Relaxed crystal structures

KEuPSe4 (P21/m), relaxed in r2SCAN+rVV10:
{"group": "P2_1/m", "cell": {"a": 6.797, "b": 6.904, "c": 8.912, "beta": 107.72}, "sites": [["K", "2e", 0.2258, 0.25, 0.4304], ["Eu", "2e", 0.2722, 0.25, 0.9515], ["P", "2e", 0.7023, 0.25, 0.8043], ["Se", "2e", 0.8786, 0.25, 0.0584], ["Se", "2e", 0.9032, 0.25, 0.652], ["Se", "4f", 0.4942, 0.5041, 0.758]]}

NaEuPO4 (P3m1), relaxed in r2SCAN+rVV10:
{"group": "P3m1", "cell": {"a": 5.43, "c": 6.898}, "sites": [["Na", "1a", 0, 0, 0], ["Eu", "1a", 0, 0, 0.4856], ["Eu", "1b", "1/3", "2/3", 0.851], ["Na", "1c", "2/3", "1/3", 0.1668], ["P", "1b", "1/3", "2/3", 0.2862], ["P", "1c", "2/3", "1/3", 0.7028], ["O", "1b", "1/3", "2/3", 0.5078], ["O", "1c", "2/3", "1/3", 0.4833], ["O", "3d", 0.181, 0.819, 0.2033], ["O", "3d", 0.8201, 0.1799, 0.7854]]}

EuPO3 (P-3m1), relaxed in r2SCAN+rVV10:
{"group": "P-3m1", "cell": {"a": 5.372, "c": 5.489}, "sites": [["Eu", "2d", "1/3", "2/3", 0.354], ["P", "2c", 0, 0, 0.195], ["O", "6i", 0.8417, 0.1583, 0.2725]]}

EuH2P2O5 (Amm2), relaxed in r2SCAN+rVV10:
{"group": "Amm2", "cell": {"a": 7.343, "b": 5.721, "c": 6.328}, "sites": [["Eu", "2a", 0, 0, 0], ["P", "4c", 0.3025, 0, 0.37], ["H", "4c", 0.3468, 0, 0.5838], ["O", "2b", 0.5, 0, 0.2563], ["O", "8f", 0.2029, 0.2192, 0.3063]]}

KEuPO4 (P21/m), relaxed in r2SCAN+rVV10:
{"group": "P2_1/m", "cell": {"a": 5.683, "b": 5.525, "c": 7.241, "beta": 106.03}, "sites": [["K", "2e", 0.196, 0.25, 0.4376], ["Eu", "2e", 0.2771, 0.25, 0.9591], ["P", "2e", 0.7166, 0.25, 0.8027], ["O", "2e", 0.8602, 0.25, 0.0206], ["O", "2e", 0.8991, 0.25, 0.6809], ["O", "4f", 0.5479, 0.4746, 0.7654]]}
